Relaxed surfaces of Sc2OsZn (P4/mmm)

Miller indices refer to the conventional cell with roughly a = 3.2 Å, c = 6.7 Å. A slab's termination, or an adsorbate's site, needn't be the most stable one. Unless it was free, the lattice is the bulk crystal's, which may come from another functional.

A (102) slab (7 Os, 14 Sc and 7 Zn atoms), relaxed in r2SCAN+rVV10:
28
Lattice="3.2634 0 0 0 9.2272 0 0 0 28.9021" pbc="T T F"
Sc 0 0.867 7.289
Zn 1.632 3.393 7.566
Sc 0 5.961 7.584
Os 1.632 8.115 7.857
Zn 1.632 1.108 9.672
Os 1.632 5.678 9.79
Sc 0 3.475 9.859
Sc 0 7.959 9.922
Sc 0 5.619 12.043
Os 1.632 3.4 12.091
Sc 0 1.185 12.191
Zn 1.632 7.99 12.297
Sc 0 3.36 14.313
Os 1.632 1.148 14.451
Zn 1.632 5.761 14.451
Sc 0 8.162 14.589
Zn 1.632 3.533 16.605
Sc 0 1.11 16.711
Os 1.632 8.122 16.811
Sc 0 5.904 16.859
Sc 0 3.564 18.98
Sc 0 8.048 19.043
Os 1.632 5.844 19.112
Zn 1.632 1.188 19.23
Os 1.632 3.407 21.045
Sc 0 5.562 21.319
Zn 1.632 8.13 21.336
Sc 0 1.429 21.613

A (001) slab (2 Os, 4 Sc and 2 Zn atoms), relaxed in r2SCAN+rVV10 with the first 4 atoms held:
8
Lattice="3.2634 0 0 0 3.2634 0 0 0 26.1999" pbc="T T F"
Sc 0 0 10.483
Zn 1.632 1.632 12.228
Sc 0 0 13.972
Os 1.632 1.632 15.489
Sc 0 0 7.456
Os 1.632 1.632 8.908
Sc 0 0 17.013
Zn 1.632 1.632 18.791

A (114) slab (16 Os, 32 Sc and 16 Zn atoms), relaxed in r2SCAN+rVV10:
64
Lattice="9.2304 0 0 0 11.3023 0 0 0 25.5534" pbc="T T F"
Sc 0 3.028 7.585
Sc 4.615 3.13 7.631
Zn 0 8.274 7.85
Os 0 5.713 7.946
Sc 2.347 6.364 8.533
Sc 6.883 6.364 8.533
Sc 2.312 1.001 8.806
Sc 6.919 1.001 8.806
Os 2.304 3.7 8.891
Os 6.927 3.7 8.891
Zn 2.267 9.235 8.888
Zn 6.964 9.235 8.888
Os 0 1.812 10.045
Os 4.615 1.861 10.029
Sc 4.615 4.626 10.091
Zn 4.615 7.568 10.081
Sc 0 10.378 10.117
Sc 4.615 10.398 10.106
Sc 0 4.578 10.208
Zn 0 7.344 10.181
Os 2.304 11.233 11.338
Os 6.927 11.233 11.338
Sc 2.302 2.686 11.377
Sc 6.929 2.686 11.377
Zn 2.326 5.63 11.399
Zn 6.904 5.63 11.399
Sc 2.3 8.484 11.575
Sc 6.931 8.484 11.575
Sc 0 0.827 12.634
Sc 4.615 0.853 12.599
Zn 4.615 3.789 12.691
Os 4.615 9.41 12.747
Os 0 9.415 12.806
Zn 0 3.733 12.863
Sc 4.615 6.695 12.919
Sc 0 6.67 12.954
Sc 2.315 10.341 13.978
Sc 6.915 10.341 13.978
Zn 2.289 1.893 14.154
Zn 6.942 1.893 14.154
Sc 2.313 4.837 14.177
Sc 6.917 4.837 14.177
Os 2.311 7.591 14.215
Os 6.919 7.591 14.215
Sc 4.615 2.944 15.346
Zn 4.615 0.178 15.372
Sc 0 8.427 15.447
Sc 4.615 8.447 15.436
Sc 0 2.897 15.462
Os 0 5.662 15.524
Os 4.615 5.711 15.508
Zn 0 11.256 15.472
Os 2.312 3.822 16.662
Os 6.919 3.822 16.662
Sc 2.303 6.521 16.747
Sc 6.927 6.521 16.747
Zn 2.348 9.589 16.666
Zn 6.882 9.589 16.666
Sc 2.268 1.158 17.02
Sc 6.963 1.158 17.02
Os 4.615 1.81 17.607
Zn 4.615 10.551 17.704
Sc 0 4.392 17.922
Sc 4.615 4.495 17.968

A (211) slab (16 Os, 32 Sc and 16 Zn atoms), relaxed in r2SCAN+rVV10:
64
Lattice="7.2932 0 0 -1.452 13.3747 0 0 0 26.2939" pbc="T T F"
Zn 4.462 4.216 7.553
Sc 5.086 12.121 7.71
Sc 1.77 5.398 7.812
Os 2.384 3.008 8.383
Sc 5.587 7.126 8.446
Sc 2.763 0.382 8.546
Os 4.785 9.71 8.482
Zn 2.529 11.056 8.752
Zn 6.589 4.492 8.969
Sc 0.117 1.701 9.118
Sc 2.909 8.213 9.32
Os 3.698 5.62 9.618
Os -0.756 12.408 9.706
Sc -0.115 9.707 9.796
Sc 4.336 2.878 10.049
Zn 5.253 0.076 10.106
Zn 0.59 6.819 10.12
Sc 1.592 4.131 10.661
Sc 4.483 10.78 10.761
Os 2.147 1.462 11.013
Os 5.136 8.119 11.003
Sc 1.387 12.16 11.332
Sc 5.732 5.479 11.44
Zn 6.655 2.743 11.669
Zn 2.154 9.433 11.76
Sc 0.086 0.001 12.099
Sc 3.001 6.662 12.071
Os -0.662 10.652 12.418
Os 3.633 3.991 12.475
Sc 4.28 1.304 12.764
Sc -0.091 8.002 12.764
Zn 0.772 5.236 13.133
Zn 3.618 11.958 13.161
Sc 1.561 2.516 13.53
Sc 4.48 9.192 13.529
Os 0.756 13.203 13.818
Os 5.051 6.542 13.876
Sc 5.755 3.818 14.195
Sc 1.388 10.532 14.223
Zn 2.235 7.761 14.534
Zn 6.479 1.076 14.625
Sc 5.95 11.715 14.854
Sc 3.002 5.034 14.961
Os 3.694 2.358 15.281
Os -0.747 9.075 15.291
Sc -0.094 6.414 15.533
Sc 2.797 13.063 15.633
Sc 1.505 0.942 16.245
Zn 0.588 3.743 16.188
Zn 3.799 10.375 16.173
Sc 4.504 7.487 16.498
Os 5.145 4.786 16.588
Os 0.691 11.574 16.676
Sc 1.48 8.981 16.974
Sc 5.724 2.119 17.176
Zn 5.094 12.702 17.325
Zn 1.86 6.138 17.542
Sc 3.078 3.437 17.748
Os -0.396 7.484 17.812
Sc 6.095 10.068 17.848
Os 3.457 0.811 17.911
Sc 2.619 11.796 18.482
Sc 6.596 5.073 18.584
Zn -0.073 12.978 18.741

A (110) slab (7 Os, 14 Sc and 7 Zn atoms), relaxed in r2SCAN+rVV10:
28
Lattice="4.6152 0 0 0 6.5223 0 0 0 28.7456" pbc="T T F"
Sc 0 1.5 7.427
Sc 0 5.022 7.427
Os 2.308 0 7.617
Zn 2.308 3.261 7.578
Zn 0 3.261 9.664
Os 0 0 9.777
Sc 2.308 1.519 9.768
Sc 2.308 5.003 9.768
Os 2.308 0 12.073
Sc 0 1.526 12.064
Zn 2.308 3.261 12.12
Sc 0 4.996 12.064
Os 0 0 14.373
Sc 2.308 1.518 14.373
Zn 0 3.261 14.373
Sc 2.308 5.005 14.373
Zn 2.308 3.261 16.625
Os 2.308 0 16.673
Sc 0 1.526 16.682
Sc 0 4.996 16.682
Os 0 0 18.968
Sc 2.308 1.519 18.977
Sc 2.308 5.003 18.977
Zn 0 3.261 19.082
Os 2.308 0 21.128
Zn 2.308 3.261 21.168
Sc 0 1.5 21.319
Sc 0 5.022 21.319

A (104) slab (8 Os, 16 Sc and 8 Zn atoms), relaxed in r2SCAN+rVV10:
32
Lattice="3.2634 0 0 0 14.5925 0 0 0 26.365" pbc="T T F"
Sc 0 2.341 7.545
Zn 1.632 11.203 8.103
Os 1.632 4.279 8.424
Sc 0 6.353 8.454
Sc 0 13.806 8.868
Os 1.632 1.356 9.474
Zn 1.632 8.682 9.473
Sc 0 3.533 10.343
Sc 0 10.956 10.374
Zn 1.632 5.886 10.786
Os 1.632 13.078 10.982
Sc 0 0.628 11.573
Sc 0 8.043 11.805
Os 1.632 10.182 12.441
Zn 1.632 2.796 12.574
Sc 0 12.318 13.118
Sc 0 5.182 13.247
Zn 1.632 0.111 13.791
Os 1.632 7.318 13.924
Sc 0 9.456 14.56
Sc 0 2.279 14.792
Os 1.632 4.421 15.383
Zn 1.632 11.613 15.579
Sc 0 6.543 15.991
Sc 0 13.967 16.022
Os 1.632 1.551 16.891
Zn 1.632 8.818 16.892
Sc 0 3.694 17.497
Sc 0 11.147 17.91
Os 1.632 13.22 17.941
Zn 1.632 6.296 18.262
Sc 0 0.566 18.82

A (213) slab (18 Os, 36 Sc and 18 Zn atoms), relaxed in r2SCAN+rVV10:
72
Lattice="7.99 0 0 2.6658 14.349 0 0 0 25.8057" pbc="T T F"
Zn 7.005 1.186 7.768
Sc 5.156 3.461 7.907
Sc 6.424 10.528 7.919
Sc 1.871 1.229 8.066
Sc 2.994 8.378 8.244
Os 4.116 5.872 8.365
Os 5.265 12.942 8.373
Zn 7.96 3.531 8.735
Zn 9.286 10.904 8.739
Sc 6.602 6.291 8.94
Sc 7.811 13.451 8.963
Zn 2.765 13.571 9.207
Os 4.014 1.57 9.42
Os 5.319 8.702 9.409
Sc 2.755 4.005 9.573
Sc 4.044 11.097 9.644
Zn 1.449 6.481 9.826
Sc 7.936 8.934 10.23
Sc 6.56 1.693 10.334
Os 5.386 4.204 10.518
Os 6.696 11.381 10.5
Sc 4.138 6.652 10.784
Sc 5.367 13.833 10.76
Zn 1.413 1.987 10.878
Zn 2.692 9.091 11.041
Sc 7.935 4.487 11.398
Sc 9.248 11.71 11.42
Os 6.706 6.92 11.682
Os 7.949 14.101 11.72
Sc 4.082 2.238 12.038
Sc 5.46 9.383 12.011
Zn 2.713 4.744 12.265
Zn 4.062 11.855 12.357
Sc 7.872 0 12.629
Sc 9.226 7.182 12.632
Os 6.665 2.473 12.903
Os 7.998 9.647 12.903
Sc 5.457 4.946 13.176
Sc 6.769 12.113 13.173
Zn 3.943 7.44 13.448
Zn 2.627 0.202 13.54
Sc 1.257 2.708 13.767
Sc 2.545 9.912 13.795
Os 8.046 5.193 14.086
Os 9.289 12.375 14.123
Sc 5.394 0.459 14.407
Sc 6.748 7.585 14.386
Zn 5.313 10.203 14.765
Zn 3.926 2.959 14.928
Sc 2.638 5.462 15.046
Sc 3.867 12.643 15.021
Os 7.944 0.742 15.287
Os 9.299 7.914 15.305
Sc 6.77 3.253 15.472
Sc 8.059 10.36 15.576
Zn 6.556 12.814 15.98
Sc 2.584 0.941 16.233
Sc 3.961 8.198 16.161
Os 1.325 3.376 16.386
Os 2.686 10.593 16.397
Zn 5.24 5.724 16.599
Sc 8.184 5.844 16.843
Sc 9.393 13.003 16.866
Zn 5.369 1.415 17.07
Zn 6.709 8.391 17.067
Os 2.74 6.353 17.433
Os 3.889 13.423 17.441
Sc 5.012 10.917 17.562
Sc 3.469 3.717 17.739
Sc 8.173 1.485 17.898
Sc 9.571 8.767 17.887
Zn 6.324 3.76 18.038

A (205) slab (22 Os, 44 Sc and 22 Zn atoms), relaxed in r2SCAN+rVV10:
88
Lattice="3.2634 0 0 0 41.781 0 0 0 26.1078" pbc="T T F"
Zn 1.632 0.52 7.6
Sc 0 3.167 7.923
Sc 0 24.181 7.868
Sc 0 28.295 7.937
Sc 0 7.334 7.967
Os 1.632 5.302 8.305
Os 1.632 26.257 8.33
Zn 1.632 9.789 8.541
Zn 1.632 30.733 8.524
Sc 0 12.34 8.781
Sc 0 33.264 8.763
Sc 0 37.439 8.834
Sc 0 16.497 8.864
Os 1.632 14.469 9.203
Os 1.632 35.409 9.188
Zn 1.632 39.949 9.393
Zn 1.632 18.872 9.568
Sc 0 21.416 9.76
Sc 0 0.573 9.882
Os 1.632 23.614 9.986
Os 1.632 2.756 10.12
Zn 1.632 28.258 10.34
Sc 0 4.997 10.355
Zn 1.632 7.344 10.38
Sc 0 25.886 10.356
Sc 0 9.701 10.843
Sc 0 30.603 10.817
Os 1.632 32.805 10.942
Os 1.632 11.897 10.972
Sc 0 14.152 11.242
Sc 0 35.067 11.221
Zn 1.632 37.451 11.227
Zn 1.632 16.523 11.298
Sc 0 39.789 11.824
Sc 0 18.868 11.883
Os 1.632 21.062 11.964
Os 1.632 0.209 12.061
Sc 0 23.281 12.227
Sc 0 2.425 12.335
Zn 1.632 4.861 12.625
Zn 1.632 25.686 12.62
Sc 0 7.222 12.91
Sc 0 28.107 12.885
Os 1.632 30.31 13.041
Os 1.632 9.42 13.067
Sc 0 11.623 13.223
Sc 0 32.508 13.198
Zn 1.632 14.044 13.487
Zn 1.632 34.87 13.483
Sc 0 37.305 13.773
Sc 0 16.45 13.88
Os 1.632 39.522 14.046
Os 1.632 18.668 14.143
Sc 0 20.862 14.225
Sc 0 41.722 14.284
Zn 1.632 23.207 14.809
Zn 1.632 2.28 14.881
Sc 0 4.663 14.887
Sc 0 25.579 14.866
Os 1.632 27.833 15.136
Os 1.632 6.925 15.166
Sc 0 9.128 15.291
Sc 0 30.029 15.265
Zn 1.632 32.386 15.728
Zn 1.632 11.472 15.768
Sc 0 13.844 15.752
Sc 0 34.733 15.752
Os 1.632 36.974 15.987
Os 1.632 16.116 16.122
Sc 0 39.157 16.226
Sc 0 18.314 16.348
Zn 1.632 20.858 16.539
Zn 1.632 41.563 16.715
Os 1.632 4.321 16.919
Os 1.632 25.262 16.905
Sc 0 23.234 17.243
Sc 0 2.291 17.274
Sc 0 6.466 17.345
Sc 0 27.39 17.326
Zn 1.632 8.997 17.584
Zn 1.632 29.942 17.566
Os 1.632 13.473 17.778
Os 1.632 34.428 17.803
Sc 0 32.396 18.141
Sc 0 11.435 18.171
Sc 0 15.549 18.24
Sc 0 36.564 18.185
Zn 1.632 39.21 18.507

A (211) slab (8 Os, 16 Sc and 8 Zn atoms), relaxed in r2SCAN+rVV10 with the first 12 atoms held:
32
Lattice="7.2973 0 0 -2.9189 6.6836 0 0 0 25.9627" pbc="T T F"
Os 5.108 1.434 11.011
Sc 0 3.073 11.392
Zn 2.189 4.935 11.723
Sc 0 0.114 12.054
Os 2.189 1.753 12.435
Sc 4.378 3.392 12.816
Zn -0.73 5.254 13.147
Sc 4.378 0.432 13.478
Os -0.73 2.072 13.859
Sc 1.459 3.711 14.24
Zn 3.649 5.573 14.571
Sc 1.459 0.751 14.902
Zn 1.67 2.387 7.564
Sc -1.305 6.142 7.793
Os 3.595 0.911 8.38
Sc 5.819 2.374 8.486
Zn 0.6 4.321 8.913
Sc 2.87 6.127 9.175
Os 0.649 1.11 9.599
Sc 2.933 2.806 10.022
Zn 5.183 4.663 10.196
Sc 0.011 6.487 10.667
Os 3.666 2.355 15.288
Sc -1.441 4.054 15.58
Zn 0.701 5.96 16.156
Sc 5.894 1.099 16.45
Os 0.802 2.712 16.629
Sc 2.909 4.424 16.992
Zn -2.013 6.027 17.47
Sc 2.928 1.517 17.795
Os 5.021 3.284 17.836
Sc 0.03 4.213 18.505

A (111) slab (14 Os, 28 Sc and 14 Zn atoms), relaxed in r2SCAN+rVV10:
56
Lattice="7.2932 0 0 -2.9206 8.7562 0 0 0 30.1282" pbc="T T F"
Zn 2.612 0.877 7.56
Sc 2.962 3.686 8.108
Sc 1.667 7.59 8.105
Os 4.819 1.623 8.614
Os 3.782 6.137 8.773
Sc 7.164 0.148 8.933
Sc 5.798 4.203 8.958
Zn -0.894 7.019 9.451
Zn 0.818 2.711 9.748
Sc 2.983 0.96 10.266
Sc 1.56 5.418 10.295
Os 3.643 3.659 10.733
Os 2.225 8.038 10.735
Sc 5.71 1.912 11.207
Sc 4.325 6.308 11.269
Zn 0.64 0.269 11.722
Zn -0.763 4.561 11.746
Sc 1.562 2.949 12.422
Sc 0.088 7.33 12.369
Os 3.658 1.216 12.913
Os 2.198 5.604 12.915
Sc 4.281 3.859 13.408
Sc 2.818 8.242 13.422
Zn 6.538 2.19 13.983
Zn 5.09 6.551 14.039
Sc 1.551 0.513 14.526
Sc 0.091 4.897 14.536
Os 2.192 3.16 15.078
Os 0.712 7.539 15.05
Sc 4.274 1.429 15.602
Sc 2.813 5.802 15.592
Zn 5.107 4.148 16.089
Zn 3.659 8.509 16.145
Sc 0.086 2.457 16.706
Sc -1.377 6.84 16.721
Os 2.167 0.727 17.215
Os 0.706 5.095 17.213
Sc 1.342 7.75 17.706
Sc 2.816 3.369 17.759
Zn 5.184 1.673 18.406
Zn 3.668 6.138 18.382
Sc 0.115 0.031 18.921
Sc -1.421 4.391 18.859
Os 0.679 2.66 19.393
Os -0.739 7.04 19.395
Sc 1.344 5.281 19.833
Sc 2.841 0.982 19.862
Zn 2.087 7.988 20.38
Zn 3.798 3.68 20.677
Sc 5.953 1.795 21.195
Sc 4.399 6.496 21.17
Os -0.878 4.562 21.355
Os 1.005 0.32 21.514
Sc 1.237 3.109 22.024
Sc -0.058 7.013 22.02
Zn 3.213 1.066 22.569
